Relaxed structures from a DFT study of Pt(cyclo[C(CH2)CHCHCHCH]) adsorbed on Si-terminated PtSi(011) (axes b < a < c)

They can include metastable forms and reference structures, such as a clean host or a free molecule. Learned potentials proposed many of the starting structures, and made any amorphous part.

A slab (C6H6Pt49Si48), relaxed in rev-vdW-DF2 with the first 48 atoms held:
109
Lattice="13.2958 0 0 -5.9615 11.8844 0 0 0 25" pbc="T T F"
Si 6.135 1.099 6
Si 12.101 1.52 6
Si 1.321 4.07 6
Si 7.286 4.491 6
Si -3.494 7.041 6
Si 2.472 7.462 6
Si 4.988 10.012 6
Si -2.342 10.433 6
Pt 3.877 0.831 6.859
Pt 8.06 2.352 6.859
Pt -0.938 3.802 6.859
Pt 3.245 5.323 6.859
Pt 7.544 6.773 6.859
Pt -1.569 8.294 6.859
Pt 2.729 9.744 6.859
Pt 6.912 11.265 6.859
Pt 10.164 0.376 7.21
Pt 1.167 1.826 7.21
Pt 5.35 3.347 7.21
Pt 9.648 4.797 7.21
Pt 0.535 6.318 7.21
Pt 4.834 7.768 7.21
Pt -4.279 9.289 7.21
Pt 0.019 10.739 7.21
Si 7.906 0.108 8.069
Si 10.422 2.658 8.069
Si 3.091 3.079 8.069
Si 5.607 5.629 8.069
Si -1.723 6.051 8.069
Si 0.793 8.601 8.069
Si 6.758 9.022 8.069
Si -4.021 11.572 8.069
Si 4.608 0.151 9.099
Si 7.124 2.701 9.099
Si -0.206 3.122 9.099
Si 2.31 5.672 9.099
Si 8.275 6.093 9.099
Si -2.505 8.643 9.099
Si 3.461 9.065 9.099
Si 5.977 11.615 9.099
Pt 0.567 0.984 9.958
Pt 4.866 2.433 9.958
Pt 9.049 3.955 9.958
Pt 0.051 5.405 9.958
Pt 4.234 6.926 9.958
Pt 8.533 8.376 9.958
Pt -0.58 9.897 9.958
Pt 3.719 11.347 9.958
Pt 2.13 3.437 10.246
Pt 1.555 7.908 10.231
Pt 6.941 0.471 10.284
Pt 11.17 1.968 10.272
Pt 6.366 4.94 10.281
Pt -2.681 6.414 10.268
Pt 5.811 9.376 10.276
Pt -3.272 10.882 10.26
Si 2.841 1.298 11.121
Si 8.937 1.639 11.124
Si -1.973 4.27 11.121
Si 4.138 4.595 11.117
Si 6.523 7.233 11.147
Si -0.704 7.611 11.066
Si 1.699 10.217 11.089
Si 7.79 10.561 11.118
Si -0.459 1.236 12.278
Si 5.527 1.641 12.301
Si 8.062 4.199 12.285
Si 0.717 4.606 12.314
Si 3.219 7.144 12.254
Si 9.172 7.576 12.287
Si -1.609 10.153 12.295
Si 4.363 10.579 12.278
Pt 0.865 6.96 12.902
Pt 10.526 1 13.05
Pt 1.507 2.394 13.04
Pt 5.208 8.404 12.98
Pt -3.941 9.898 13.045
Pt 5.757 3.94 13.111
Pt 10.019 5.395 13.105
Pt 0.328 11.331 13.14
Pt 3.555 0.436 13.217
Pt 7.825 1.907 13.202
Pt -1.248 3.428 13.225
Pt 3.021 4.77 13.166
Pt -1.836 7.872 13.154
Pt 2.386 9.399 13.181
Pt 6.672 10.843 13.197
Pt 7.252 6.364 13.259
Si -0.983 5.777 14.105
Si 7.43 8.669 14.128
Si 2.647 11.653 14.141
Si 1.274 0.172 14.183
Si 3.824 2.702 14.164
Si 9.765 3.157 14.186
Si 0.153 8.995 14.162
Si 5.08 5.997 14.301
Pt 3.181 7.21 14.749
C -0.536 5.975 15.991
C 0.213 8.515 16.123
C 0.452 7.05 16.212
H -0.158 5.01 16.36
H -1.505 6.183 16.474
H -0.74 8.9 16.513
C 1.806 6.852 16.567
C 1.46 9.14 16.599
H 1.599 10.212 16.728
C 2.413 8.159 16.827
H 2.187 5.9 16.936
H 3.382 8.324 17.295

A slab (C6H6Pt49Si48), relaxed in rev-vdW-DF2 with the first 48 atoms held:
109
Lattice="13.2958 0 0 -5.9615 11.8844 0 0 0 25" pbc="T T F"
Si 6.135 1.099 6
Si 12.101 1.52 6
Si 1.321 4.07 6
Si 7.286 4.491 6
Si -3.494 7.041 6
Si 2.472 7.462 6
Si 4.988 10.012 6
Si -2.342 10.433 6
Pt 3.877 0.831 6.859
Pt 8.06 2.352 6.859
Pt -0.938 3.802 6.859
Pt 3.245 5.323 6.859
Pt 7.544 6.773 6.859
Pt -1.569 8.294 6.859
Pt 2.729 9.744 6.859
Pt 6.912 11.265 6.859
Pt 10.164 0.376 7.21
Pt 1.167 1.826 7.21
Pt 5.35 3.347 7.21
Pt 9.648 4.797 7.21
Pt 0.535 6.318 7.21
Pt 4.834 7.768 7.21
Pt -4.279 9.289 7.21
Pt 0.019 10.739 7.21
Si 7.906 0.108 8.069
Si 10.422 2.658 8.069
Si 3.091 3.079 8.069
Si 5.607 5.629 8.069
Si -1.723 6.051 8.069
Si 0.793 8.601 8.069
Si 6.758 9.022 8.069
Si -4.021 11.572 8.069
Si 4.608 0.151 9.099
Si 7.124 2.701 9.099
Si -0.206 3.122 9.099
Si 2.31 5.672 9.099
Si 8.275 6.093 9.099
Si -2.505 8.643 9.099
Si 3.461 9.065 9.099
Si 5.977 11.615 9.099
Pt 0.567 0.984 9.958
Pt 4.866 2.433 9.958
Pt 9.049 3.955 9.958
Pt 0.051 5.405 9.958
Pt 4.234 6.926 9.958
Pt 8.533 8.376 9.958
Pt -0.58 9.897 9.958
Pt 3.719 11.347 9.958
Pt -2.673 6.408 10.23
Pt 6.952 0.465 10.263
Pt 11.162 1.965 10.258
Pt 2.141 3.442 10.265
Pt 6.361 4.934 10.261
Pt 1.549 7.901 10.28
Pt 5.794 9.392 10.269
Pt -3.267 10.885 10.268
Si 2.844 1.302 11.128
Si 8.928 1.638 11.126
Si -1.94 4.262 11.085
Si 4.131 4.61 11.13
Si 6.495 7.243 11.101
Si -0.689 7.594 11.1
Si 1.705 10.21 11.125
Si 7.789 10.565 11.113
Si -0.411 1.218 12.289
Si 5.542 1.651 12.297
Si 8.043 4.187 12.297
Si 0.736 4.602 12.287
Si 3.245 7.157 12.307
Si 9.178 7.614 12.277
Si -1.561 10.165 12.278
Si 4.401 10.537 12.296
Pt 10.016 5.457 12.881
Pt 10.552 0.961 13.043
Pt 5.726 3.949 13.046
Pt -3.901 9.895 13.043
Pt 0.42 11.367 13.045
Pt 1.564 2.424 13.061
Pt 0.909 6.903 13.099
Pt 5.221 8.36 13.098
Pt 3.587 0.424 13.204
Pt -1.224 3.385 13.176
Pt 3.028 4.868 13.218
Pt 7.218 6.373 13.175
Pt -1.778 7.881 13.177
Pt 2.437 9.323 13.202
Pt 6.709 10.816 13.218
Pt 7.856 1.908 13.253
Si 9.816 3.083 14.136
Si -1.026 5.702 14.068
Si 7.51 8.654 14.141
Si 1.3 0.17 14.161
Si 3.828 2.714 14.188
Si 4.959 6.113 14.172
Si 0.154 9.114 14.157
Si 2.681 11.61 14.169
Pt 10.757 4.666 15.531
C 7.811 8.428 16.019
H 6.801 8.269 16.437
H 8.167 9.406 16.383
C 8.733 7.333 16.454
H 7.391 5.56 16.577
H -2.61 8.396 16.642
C 8.381 5.997 16.708
C -3.184 7.476 16.751
C 9.534 5.285 17.22
C -2.67 6.24 17.242
H -1.745 6.131 17.805
H 9.457 4.419 17.88

A slab (C6H6Pt49Si48), relaxed in rev-vdW-DF2 with the first 48 atoms held:
109
Lattice="13.2958 0 0 -5.9615 11.8844 0 0 0 25" pbc="T T F"
Si 6.135 1.099 6
Si 12.101 1.52 6
Si 1.321 4.07 6
Si 7.286 4.491 6
Si -3.494 7.041 6
Si 2.472 7.462 6
Si 4.988 10.012 6
Si -2.342 10.433 6
Pt 3.877 0.831 6.859
Pt 8.06 2.352 6.859
Pt -0.938 3.802 6.859
Pt 3.245 5.323 6.859
Pt 7.544 6.773 6.859
Pt -1.569 8.294 6.859
Pt 2.729 9.744 6.859
Pt 6.912 11.265 6.859
Pt 10.164 0.376 7.21
Pt 1.167 1.826 7.21
Pt 5.35 3.347 7.21
Pt 9.648 4.797 7.21
Pt 0.535 6.318 7.21
Pt 4.834 7.768 7.21
Pt -4.279 9.289 7.21
Pt 0.019 10.739 7.21
Si 7.906 0.108 8.069
Si 10.422 2.658 8.069
Si 3.091 3.079 8.069
Si 5.607 5.629 8.069
Si -1.723 6.051 8.069
Si 0.793 8.601 8.069
Si 6.758 9.022 8.069
Si -4.021 11.572 8.069
Si 4.608 0.151 9.099
Si 7.124 2.701 9.099
Si -0.206 3.122 9.099
Si 2.31 5.672 9.099
Si 8.275 6.093 9.099
Si -2.505 8.643 9.099
Si 3.461 9.065 9.099
Si 5.977 11.615 9.099
Pt 0.567 0.984 9.958
Pt 4.866 2.433 9.958
Pt 9.049 3.955 9.958
Pt 0.051 5.405 9.958
Pt 4.234 6.926 9.958
Pt 8.533 8.376 9.958
Pt -0.58 9.897 9.958
Pt 3.719 11.347 9.958
Pt 11.181 2.016 10.202
Pt -2.673 6.41 10.23
Pt 6.933 0.467 10.272
Pt 2.138 3.428 10.3
Pt 6.366 4.929 10.254
Pt 1.546 7.914 10.269
Pt 5.797 9.357 10.266
Pt -3.243 10.884 10.258
Si 7.796 10.562 11.05
Si 2.869 1.295 11.143
Si 8.846 1.739 11.091
Si 4.145 4.597 11.13
Si 6.514 7.209 11.114
Si -0.688 7.574 11.115
Si 1.676 10.213 11.147
Si -1.996 4.276 11.176
Si -0.397 1.211 12.243
Si 4.355 10.387 12.215
Si 5.582 1.609 12.321
Si 0.693 4.54 12.318
Si 3.221 7.098 12.303
Si 9.203 7.615 12.29
Si -1.546 10.17 12.293
Si 8.145 4.125 12.471
Pt 10.55 0.852 12.591
Pt 5.774 3.925 13.038
Pt 10.033 5.493 12.979
Pt 0.889 6.871 13.033
Pt -3.905 9.925 13
Pt 5.213 8.266 13.109
Pt 6.637 10.769 13.102
Pt 0.438 11.309 13.12
Pt 3.592 0.441 13.244
Pt 1.497 2.341 13.177
Pt 3.003 4.787 13.2
Pt 7.264 6.37 13.217
Pt -1.77 7.904 13.202
Pt 2.44 9.293 13.22
Pt 7.912 1.841 13.293
Pt -1.309 3.375 13.267
Si -1.087 5.668 14.089
Si 7.516 8.701 14.105
Si 1.242 0.051 14.164
Si 3.858 2.691 14.176
Si 4.96 6.031 14.157
Si 0.168 9.067 14.173
Si 2.77 11.587 14.282
Si 10.118 2.267 14.527
Pt 10.89 0.146 15.246
H -4.234 8.893 16.035
C 7.966 8.97 15.976
C -5.31 11.672 16.005
C 12.816 0.711 16.399
C 7.429 10.296 16.37
H -0.337 1.79 16.462
H 1.546 0.006 16.628
H 7.512 8.168 16.578
C 6.253 10.459 17.058
C 5.888 11.867 17.156
H 5.653 9.641 17.459
H 11.206 0.403 17.929

A slab (C6H6Pt49Si48), relaxed in rev-vdW-DF2 with the first 48 atoms held:
109
Lattice="13.2958 0 0 -5.9615 11.8844 0 0 0 25" pbc="T T F"
Si 6.135 1.099 6
Si 12.101 1.52 6
Si 1.321 4.07 6
Si 7.286 4.491 6
Si -3.494 7.041 6
Si 2.472 7.462 6
Si 4.988 10.012 6
Si -2.342 10.433 6
Pt 3.877 0.831 6.859
Pt 8.06 2.352 6.859
Pt -0.938 3.802 6.859
Pt 3.245 5.323 6.859
Pt 7.544 6.773 6.859
Pt -1.569 8.294 6.859
Pt 2.729 9.744 6.859
Pt 6.912 11.265 6.859
Pt 10.164 0.376 7.21
Pt 1.167 1.826 7.21
Pt 5.35 3.347 7.21
Pt 9.648 4.797 7.21
Pt 0.535 6.318 7.21
Pt 4.834 7.768 7.21
Pt -4.279 9.289 7.21
Pt 0.019 10.739 7.21
Si 7.906 0.108 8.069
Si 10.422 2.658 8.069
Si 3.091 3.079 8.069
Si 5.607 5.629 8.069
Si -1.723 6.051 8.069
Si 0.793 8.601 8.069
Si 6.758 9.022 8.069
Si -4.021 11.572 8.069
Si 4.608 0.151 9.099
Si 7.124 2.701 9.099
Si -0.206 3.122 9.099
Si 2.31 5.672 9.099
Si 8.275 6.093 9.099
Si -2.505 8.643 9.099
Si 3.461 9.065 9.099
Si 5.977 11.615 9.099
Pt 0.567 0.984 9.958
Pt 4.866 2.433 9.958
Pt 9.049 3.955 9.958
Pt 0.051 5.405 9.958
Pt 4.234 6.926 9.958
Pt 8.533 8.376 9.958
Pt -0.58 9.897 9.958
Pt 3.719 11.347 9.958
Pt 11.169 1.951 10.238
Pt 6.955 0.472 10.259
Pt 2.134 3.437 10.259
Pt 6.362 4.939 10.273
Pt -2.672 6.413 10.291
Pt 1.543 7.913 10.264
Pt 5.807 9.383 10.269
Pt -3.264 10.885 10.264
Si 2.842 1.298 11.119
Si 8.946 1.637 11.127
Si -1.968 4.253 11.106
Si 4.12 4.622 11.111
Si 6.519 7.24 11.121
Si -0.693 7.596 11.126
Si 1.707 10.216 11.123
Si 7.802 10.551 11.12
Si 0.758 4.581 12.24
Si -0.394 1.203 12.302
Si 5.57 1.632 12.295
Si 8.078 4.187 12.295
Si 3.276 7.163 12.281
Si 9.231 7.576 12.273
Si -1.542 10.133 12.286
Si 4.416 10.553 12.29
Pt 10.566 0.974 13.019
Pt 0.936 6.928 12.969
Pt 5.25 8.364 13.048
Pt -3.86 9.872 13.029
Pt 1.598 2.411 13.079
Pt 5.74 3.934 13.071
Pt 10.048 5.397 13.112
Pt 0.43 11.339 13.063
Pt 3.61 0.42 13.2
Pt 7.864 1.899 13.227
Pt -1.218 3.389 13.172
Pt 3.065 4.879 13.234
Pt 7.29 6.357 13.187
Pt -1.763 7.863 13.25
Pt 2.467 9.341 13.194
Pt 6.72 10.788 13.21
Si 1.324 0.127 14.141
Si 3.856 2.717 14.15
Si -1.024 5.735 14.134
Si 5.018 6.131 14.147
Si 9.816 3.126 14.152
Si 7.527 8.652 14.193
Si 0.196 9.076 14.156
Si 2.708 11.628 14.191
Pt 0.803 4.682 15.01
C 3.888 2.663 16.093
H 3.903 1.608 16.401
H 4.819 3.151 16.417
C 2.68 3.37 16.57
H 1.141 1.755 16.682
H 3.387 5.506 16.689
C 1.397 2.808 16.779
C 2.566 4.795 16.755
C 0.474 3.862 17.072
C 1.223 5.108 17.116
H -0.554 3.73 17.403
H 0.865 6.06 17.502
